Relaxed structures: Im-3m Li(100) on P63/mmc Ta3AlC2(0001)

10 cells of Li(100) on 15 of Ta3AlC2(0001), with [013] along [7-5-20]; the film is strained by +3.1% and −0.8% in the plane and −1.5% along its normal. The learned potential PET-MAD placed the film on the substrate, for up to three pairs of terminations. DFT then relaxed up to 6 Å on each side of the interface, with the rest of the substrate held and the rest of the film rigid, and the same atoms of each slab alone.

The interface (Al30C60Li70Ta90), relaxed in r2SCAN+rVV10:
250
Lattice="-3.0813 10.6739 0 -10.7845 -2.6685 0 0 0 43.2" pbc="T T F"
Al -9.244 -0.006 7.02
Al -6.162 -0.006 7.02
Al -3.081 -0.006 7.02
Al -10.784 2.662 7.02
Al -7.703 2.662 7.02
Al -4.622 2.662 7.02
Al -1.54 2.662 7.02
Al -12.325 5.331 7.02
Al -9.244 5.331 7.02
Al -6.162 5.331 7.02
Al -3.081 5.331 7.02
Al -10.784 7.999 7.02
Al -7.703 7.999 7.02
Al -4.622 7.999 7.02
Al -3.081 10.668 7.02
Ta -10.788 -0.888 9.215
Ta -7.707 -0.888 9.215
Ta -4.625 -0.888 9.215
Ta -9.247 1.78 9.215
Ta -6.166 1.78 9.215
Ta -3.085 1.78 9.215
Ta -10.788 4.449 9.215
Ta -7.707 4.449 9.215
Ta -4.625 4.449 9.215
Ta -1.544 4.449 9.215
Ta -12.328 7.117 9.215
Ta -9.247 7.117 9.215
Ta -6.166 7.117 9.215
Ta -3.085 7.117 9.215
Ta -4.625 9.786 9.215
C -9.246 -1.779 10.46
C -10.786 0.889 10.46
C -7.705 0.889 10.46
C -4.624 0.889 10.46
C -1.542 0.889 10.46
C -12.327 3.558 10.46
C -9.246 3.558 10.46
C -6.164 3.558 10.46
C -3.083 3.558 10.46
C -10.786 6.226 10.46
C -7.705 6.226 10.46
C -4.624 6.226 10.46
C -9.246 8.895 10.46
C -6.164 8.895 10.46
C -3.083 8.895 10.46
Ta -9.244 0 11.771
Ta -6.163 0 11.771
Ta -3.081 0 11.771
Ta 0 0 11.771
Ta -10.784 2.668 11.771
Ta -7.703 2.668 11.771
Ta -4.622 2.669 11.771
Ta -1.541 2.669 11.771
Ta -12.325 5.337 11.771
Ta -9.244 5.337 11.771
Ta -6.163 5.337 11.771
Ta -3.081 5.337 11.771
Ta -10.784 8.005 11.771
Ta -7.703 8.005 11.771
Ta -4.622 8.005 11.771
C -10.784 -0.889 13.078
C -7.703 -0.889 13.078
C -4.622 -0.889 13.078
C -9.244 1.779 13.078
C -6.163 1.779 13.078
C -3.081 1.779 13.078
C -10.784 4.448 13.078
C -7.703 4.447 13.078
C -4.622 4.448 13.078
C -1.541 4.448 13.078
C -12.325 7.116 13.078
C -9.244 7.116 13.078
C -6.163 7.116 13.078
C -3.081 7.116 13.078
C -4.622 9.784 13.078
Ta -9.244 -1.779 14.346
Ta -10.784 0.89 14.346
Ta -7.703 0.89 14.346
Ta -4.622 0.89 14.346
Ta -1.541 0.89 14.346
Ta -12.325 3.558 14.346
Ta -9.244 3.558 14.346
Ta -6.163 3.558 14.346
Ta -3.081 3.558 14.346
Ta -10.784 6.226 14.346
Ta -7.703 6.227 14.346
Ta -4.622 6.227 14.346
Ta -9.244 8.895 14.346
Ta -6.163 8.895 14.346
Ta -3.081 8.895 14.346
Al -9.244 0 16.559
Al -6.163 0 16.559
Al -3.081 0 16.559
Al 0 0 16.559
Al -10.784 2.668 16.559
Al -7.703 2.668 16.559
Al -4.622 2.669 16.559
Al -1.541 2.669 16.559
Al -12.325 5.337 16.559
Al -9.244 5.337 16.559
Al -6.163 5.337 16.559
Al -3.081 5.337 16.559
Al -10.784 8.005 16.559
Al -7.703 8.005 16.559
Al -4.622 8.005 16.559
Ta -9.244 -1.779 18.772
Ta -10.784 0.89 18.772
Ta -7.703 0.89 18.772
Ta -4.622 0.89 18.772
Ta -1.541 0.89 18.772
Ta -12.325 3.558 18.772
Ta -9.244 3.558 18.772
Ta -6.163 3.558 18.772
Ta -3.081 3.558 18.772
Ta -10.784 6.226 18.772
Ta -7.703 6.227 18.772
Ta -4.622 6.227 18.772
Ta -9.244 8.895 18.772
Ta -6.163 8.895 18.772
Ta -3.081 8.895 18.772
C -10.786 -0.887 20.035
C -7.708 -0.889 20.038
C -4.627 -0.889 20.037
C -9.248 1.78 20.038
C -6.169 1.779 20.038
C -3.084 1.78 20.035
C -10.787 4.45 20.037
C -7.708 4.448 20.038
C -4.626 4.45 20.036
C -1.542 4.451 20.035
C -12.327 7.118 20.036
C -9.248 7.116 20.038
C -6.167 7.117 20.037
C -3.083 7.119 20.035
C -4.624 9.786 20.035
Ta -3.086 0.001 21.349
Ta -9.247 0.002 21.358
Ta -6.17 -0.001 21.358
Ta -0.003 0.002 21.355
Ta -10.787 2.672 21.357
Ta -7.709 2.669 21.36
Ta -4.629 2.67 21.352
Ta -1.544 2.671 21.352
Ta -12.327 5.34 21.356
Ta -9.248 5.338 21.359
Ta -6.168 5.338 21.355
Ta -3.086 5.34 21.352
Ta -10.787 8.007 21.358
Ta -7.709 8.005 21.359
Ta -4.626 8.008 21.352
C -9.25 -1.778 22.673
C -10.789 0.891 22.67
C -7.712 0.89 22.676
C -4.629 0.889 22.666
C -1.54 0.891 22.662
C -12.324 3.566 22.67
C -9.252 3.558 22.676
C -6.168 3.558 22.67
C -3.083 3.56 22.661
C -10.789 6.226 22.676
C -7.707 6.231 22.673
C -4.624 6.227 22.668
C -9.253 8.895 22.675
C -6.166 8.892 22.668
C -3.081 8.899 22.666
Ta -10.79 -0.884 23.904
Ta -7.721 -0.889 23.902
Ta -4.627 -0.891 23.891
Ta -9.259 1.778 23.908
Ta -6.171 1.78 23.899
Ta -3.08 1.778 23.876
Ta -4.621 4.442 23.887
Ta -10.788 4.453 23.915
Ta -7.71 4.454 23.889
Ta -1.546 4.459 23.887
Ta -12.328 7.12 23.905
Ta -9.254 7.118 23.902
Ta -6.158 7.109 23.901
Ta -3.082 7.125 23.89
Ta -4.623 9.786 23.882
Li -6.163 -0.102 26.295
Li -3.076 -0.021 26.281
Li -4.564 2.499 26.31
Li -7.739 2.659 26.31
Li -1.583 2.809 26.276
Li -3.124 5.444 26.315
Li -7.626 7.903 26.312
Li -0.014 0.022 26.351
Li -6.106 5.113 26.357
Li -12.372 5.399 26.426
Li -4.579 8.116 26.364
Li -10.895 2.736 26.477
Li -9.153 5.298 26.488
Li -10.715 7.985 26.503
Li -9.292 0.03 26.56
Li -1.81 1.182 28.463
Li -6.227 1.717 28.478
Li -5.691 6.786 28.515
Li -4.347 -0.995 28.554
Li -3.782 3.891 28.551
Li -2.814 6.517 29.242
Li -7.29 -0.694 29.321
Li -11.622 0.993 29.275
Li -9.061 2.671 29.253
Li -10.997 5.407 29.294
Li -8.506 7.097 29.261
Li -12.868 8.213 29.271
Li -4.722 9.219 29.415
Li -6.475 4.339 29.466
Li -4.032 1.446 29.945
Li -4.53 -0.949 31.361
Li -9.46 0.119 31.361
Li -1.602 0.919 31.361
Li -6.533 1.987 31.361
Li -11.463 3.054 31.361
Li -3.605 3.855 31.361
Li -8.535 4.922 31.361
Li -5.608 6.79 31.361
Li -10.538 7.857 31.361
Li -2.681 8.658 31.361
Li -9.924 -2.28 33.02
Li -6.997 -0.413 33.02
Li -4.069 1.455 33.02
Li -8.999 2.523 33.02
Li -1.142 3.323 33.02
Li -6.072 4.391 33.02
Li -11.002 5.458 33.02
Li -3.145 6.259 33.02
Li -8.075 7.326 33.02
Li -5.148 9.194 33.02
Li -4.533 -0.941 34.66
Li -9.463 0.127 34.66
Li -1.605 0.927 34.66
Li -6.536 1.995 34.66
Li -11.466 3.062 34.66
Li -3.608 3.862 34.66
Li -8.538 4.93 34.66
Li -5.611 6.798 34.66
Li -10.541 7.865 34.66
Li -2.684 8.666 34.66
Li -9.93 -2.274 36.48
Li -7.002 -0.406 36.48
Li -4.075 1.462 36.48
Li -9.005 2.529 36.48
Li -1.148 3.33 36.48
Li -6.078 4.397 36.48
Li -11.008 5.465 36.48
Li -3.151 6.265 36.48
Li -8.081 7.333 36.48
Li -5.154 9.2 36.48

The strained slab of Im-3m Li(100) alone (Li70), relaxed in r2SCAN+rVV10:
70
Lattice="-3.0813 10.6739 0 -10.7845 -2.6685 0 0 0 24" pbc="T T F"
Li -9.997 -2.287 6.88
Li -7.069 -0.419 6.88
Li -4.142 1.449 6.88
Li -9.072 2.516 6.88
Li -1.215 3.317 6.88
Li -6.145 4.384 6.88
Li -11.075 5.452 6.88
Li -3.218 6.252 6.88
Li -8.148 7.32 6.88
Li -5.221 9.188 6.88
Li -4.6 -0.954 8.699
Li -9.53 0.113 8.699
Li -1.673 0.914 8.699
Li -6.603 1.981 8.699
Li -11.533 3.049 8.699
Li -3.676 3.849 8.699
Li -8.606 4.917 8.699
Li -5.679 6.784 8.699
Li -10.609 7.852 8.699
Li -2.752 8.652 8.699
Li -9.991 -2.293 10.34
Li -7.064 -0.425 10.34
Li -4.136 1.443 10.34
Li -9.066 2.511 10.34
Li -1.209 3.311 10.34
Li -6.139 4.378 10.34
Li -11.069 5.446 10.34
Li -3.212 6.246 10.34
Li -8.142 7.314 10.34
Li -5.215 9.182 10.34
Li -4.597 -0.961 12.001
Li -9.527 0.106 12.001
Li -1.67 0.907 12.001
Li -6.6 1.974 12.001
Li -11.53 3.042 12.001
Li -3.673 3.842 12.001
Li -8.603 4.909 12.001
Li -5.676 6.777 12.001
Li -10.606 7.845 12.001
Li -2.748 8.645 12.001
Li -9.991 -2.293 13.661
Li -7.064 -0.425 13.661
Li -4.137 1.443 13.661
Li -9.067 2.51 13.661
Li -1.21 3.311 13.661
Li -6.14 4.378 13.661
Li -11.07 5.446 13.661
Li -3.212 6.246 13.661
Li -8.143 7.313 13.661
Li -5.215 9.181 13.661
Li -4.6 -0.953 15.301
Li -9.53 0.114 15.301
Li -1.673 0.915 15.301
Li -6.603 1.982 15.301
Li -11.533 3.049 15.301
Li -3.676 3.85 15.301
Li -8.606 4.917 15.301
Li -5.679 6.785 15.301
Li -10.609 7.853 15.301
Li -2.751 8.653 15.301
Li -9.997 -2.287 17.12
Li -7.07 -0.419 17.12
Li -4.143 1.449 17.12
Li -9.073 2.517 17.12
Li -1.215 3.317 17.12
Li -6.145 4.385 17.12
Li -11.075 5.452 17.12
Li -3.218 6.253 17.12
Li -8.148 7.32 17.12
Li -5.221 9.188 17.12

The interface (Al30C60Li70Ta90), relaxed in r2SCAN+rVV10:
250
Lattice="-3.0813 10.6739 0 -10.7845 -2.6685 0 0 0 43.2" pbc="T T F"
Ta -9.24 -1.774 7.064
Ta -10.781 0.895 7.064
Ta -7.699 0.895 7.064
Ta -4.618 0.895 7.064
Ta -1.537 0.895 7.064
Ta -12.321 3.563 7.064
Ta -9.24 3.563 7.064
Ta -6.159 3.563 7.064
Ta -3.078 3.563 7.064
Ta -10.781 6.232 7.064
Ta -7.699 6.232 7.064
Ta -4.618 6.232 7.064
Ta -9.24 8.9 7.064
Ta -6.159 8.9 7.064
Ta -3.078 8.9 7.064
C -10.78 -0.886 8.304
C -7.699 -0.886 8.304
C -4.617 -0.886 8.304
C -9.239 1.783 8.304
C -6.158 1.783 8.304
C -3.076 1.783 8.304
C -10.78 4.451 8.304
C -7.698 4.451 8.304
C -4.617 4.451 8.304
C -1.536 4.451 8.304
C -12.32 7.12 8.304
C -9.239 7.12 8.304
C -6.158 7.12 8.304
C -3.076 7.12 8.304
C -4.617 9.788 8.304
Ta -10.779 -2.665 9.609
Ta -9.238 0.003 9.609
Ta -6.157 0.003 9.609
Ta -3.075 0.003 9.609
Ta -10.779 2.672 9.609
Ta -7.697 2.672 9.609
Ta -4.616 2.672 9.609
Ta -1.535 2.672 9.609
Ta -12.319 5.34 9.609
Ta -9.238 5.34 9.609
Ta -6.157 5.34 9.609
Ta -3.075 5.34 9.609
Ta -10.779 8.009 9.609
Ta -7.697 8.009 9.609
Ta -4.616 8.009 9.609
C -9.241 -1.779 10.931
C -10.782 0.89 10.931
C -7.7 0.889 10.931
C -4.619 0.89 10.931
C -1.538 0.89 10.931
C -12.322 3.558 10.931
C -9.241 3.558 10.931
C -6.16 3.558 10.931
C -3.078 3.558 10.931
C -10.782 6.226 10.931
C -7.7 6.226 10.931
C -4.619 6.226 10.931
C -9.241 8.895 10.931
C -6.16 8.895 10.931
C -3.078 8.895 10.931
Ta -10.784 -0.889 12.191
Ta -7.703 -0.889 12.191
Ta -4.622 -0.889 12.191
Ta -9.244 1.779 12.191
Ta -6.163 1.779 12.191
Ta -3.081 1.779 12.191
Ta -10.784 4.448 12.191
Ta -7.703 4.447 12.191
Ta -4.622 4.448 12.191
Ta -1.541 4.448 12.191
Ta -12.325 7.116 12.191
Ta -9.244 7.116 12.191
Ta -6.163 7.116 12.191
Ta -3.081 7.116 12.191
Ta -4.622 9.784 12.191
Al -9.244 0 14.405
Al -6.163 0 14.405
Al -3.081 0 14.405
Al 0 0 14.405
Al -10.784 2.668 14.405
Al -7.703 2.668 14.405
Al -4.622 2.669 14.405
Al -1.541 2.669 14.405
Al -12.325 5.337 14.405
Al -9.244 5.337 14.405
Al -6.163 5.337 14.405
Al -3.081 5.337 14.405
Al -10.784 8.005 14.405
Al -7.703 8.005 14.405
Al -4.622 8.005 14.405
Ta -10.784 -0.889 16.618
Ta -7.703 -0.889 16.618
Ta -4.622 -0.889 16.618
Ta -9.244 1.779 16.618
Ta -6.163 1.779 16.618
Ta -3.081 1.779 16.618
Ta -10.784 4.448 16.618
Ta -7.703 4.447 16.618
Ta -4.622 4.448 16.618
Ta -1.541 4.448 16.618
Ta -12.325 7.116 16.618
Ta -9.244 7.116 16.618
Ta -6.163 7.116 16.618
Ta -3.081 7.116 16.618
Ta -4.622 9.784 16.618
C -9.244 -1.779 17.886
C -10.784 0.89 17.886
C -7.703 0.89 17.886
C -4.622 0.89 17.886
C -1.541 0.89 17.886
C -12.325 3.558 17.886
C -9.244 3.558 17.886
C -6.163 3.558 17.886
C -3.081 3.558 17.886
C -10.784 6.226 17.886
C -7.703 6.227 17.886
C -4.622 6.227 17.886
C -9.244 8.895 17.886
C -6.163 8.895 17.886
C -3.081 8.895 17.886
Ta -9.246 -0.001 19.196
Ta -6.162 0 19.195
Ta -3.082 0 19.195
Ta 0 -0.001 19.196
Ta -10.786 2.667 19.197
Ta -7.705 2.668 19.195
Ta -4.623 2.667 19.195
Ta -1.54 2.669 19.195
Ta -12.327 5.335 19.197
Ta -9.245 5.335 19.195
Ta -6.164 5.338 19.195
Ta -3.08 5.339 19.196
Ta -10.787 8.004 19.195
Ta -7.703 8.006 19.195
Ta -4.622 8.004 19.196
C -10.785 -0.89 20.509
C -7.704 -0.891 20.505
C -4.622 -0.887 20.506
C -9.245 1.776 20.508
C -6.162 1.78 20.506
C -3.083 1.78 20.505
C -10.786 4.445 20.508
C -7.702 4.448 20.507
C -4.623 4.449 20.504
C -1.541 4.447 20.51
C -12.327 7.114 20.509
C -9.244 7.115 20.505
C -6.163 7.118 20.507
C -3.082 7.116 20.511
C -4.624 9.784 20.507
Ta -9.245 -1.781 21.759
Ta -10.787 0.888 21.764
Ta -7.701 0.888 21.756
Ta -4.623 0.891 21.762
Ta -1.547 0.89 21.757
Ta -12.328 3.557 21.767
Ta -9.242 3.556 21.756
Ta -6.162 3.56 21.762
Ta -3.086 3.559 21.757
Ta -10.785 6.225 21.756
Ta -7.703 6.228 21.76
Ta -4.626 6.228 21.76
Ta -9.243 8.895 21.756
Ta -6.166 8.897 21.762
Ta -3.087 8.895 21.764
Al -9.218 -0.003 23.996
Al -6.153 -0.006 24.005
Al -3.091 -0.002 24.017
Al -0.027 0.015 23.998
Al -10.77 2.673 24
Al -7.688 2.66 23.999
Al -4.62 2.667 24.016
Al -1.574 2.667 23.999
Al -9.227 5.328 23.995
Al -6.164 5.34 24.014
Al -3.114 5.325 24.008
Al -12.33 5.352 24
Al -10.759 7.996 23.993
Al -7.706 8.008 24.011
Al -4.649 7.997 24.014
Li -9.236 -1.804 26.095
Li -10.802 0.855 26.072
Li -12.357 3.539 26.07
Li -10.75 6.225 26.137
Li -3.119 8.9 26.102
Li -7.678 0.892 26.164
Li -4.646 0.892 26.199
Li -1.559 0.91 26.168
Li -9.198 3.564 26.156
Li -6.189 3.55 26.162
Li -3.064 3.577 26.212
Li -7.735 6.215 26.159
Li -4.608 6.247 26.226
Li -9.265 8.888 26.175
Li -6.172 8.913 26.225
Li -10.833 2.658 28.306
Li -12.362 5.303 28.32
Li -9.318 0.005 28.402
Li -13.818 7.967 28.46
Li -6.225 5.284 28.628
Li -10.97 7.976 28.631
Li -1.385 2.666 28.714
Li -4.677 2.803 28.688
Li -7.751 7.781 28.694
Li -6.178 -0.285 28.801
Li -3.139 0.237 28.823
Li -7.772 2.45 28.837
Li -9.432 5.218 28.802
Li -2.986 5.42 28.853
Li -4.643 8.196 28.88
Li -8.677 -0.446 31.088
Li -0.82 0.354 31.088
Li -5.75 1.422 31.088
Li -10.68 2.489 31.088
Li -2.823 3.29 31.088
Li -7.753 4.357 31.088
Li -12.683 5.424 31.088
Li -4.826 6.225 31.088
Li -9.756 7.292 31.088
Li -6.829 9.16 31.088
Li -6.214 -0.977 32.748
Li -11.144 0.09 32.748
Li -3.287 0.89 32.748
Li -8.217 1.958 32.748
Li -5.29 3.826 32.748
Li -10.22 4.893 32.748
Li -2.363 5.694 32.748
Li -7.293 6.761 32.748
Li -12.223 7.828 32.748
Li -4.365 8.629 32.748
Li -8.68 -0.438 34.388
Li -0.823 0.362 34.388
Li -5.753 1.43 34.388
Li -10.683 2.497 34.388
Li -2.826 3.297 34.388
Li -7.756 4.365 34.388
Li -12.686 5.432 34.388
Li -4.829 6.233 34.388
Li -9.759 7.3 34.388
Li -6.832 9.168 34.388
Li -6.22 -0.971 36.207
Li -11.15 0.096 36.207
Li -3.293 0.897 36.207
Li -8.223 1.964 36.207
Li -5.296 3.832 36.207
Li -10.226 4.9 36.207
Li -2.368 5.7 36.207
Li -7.298 6.768 36.207
Li -12.229 7.835 36.207
Li -4.371 8.636 36.207
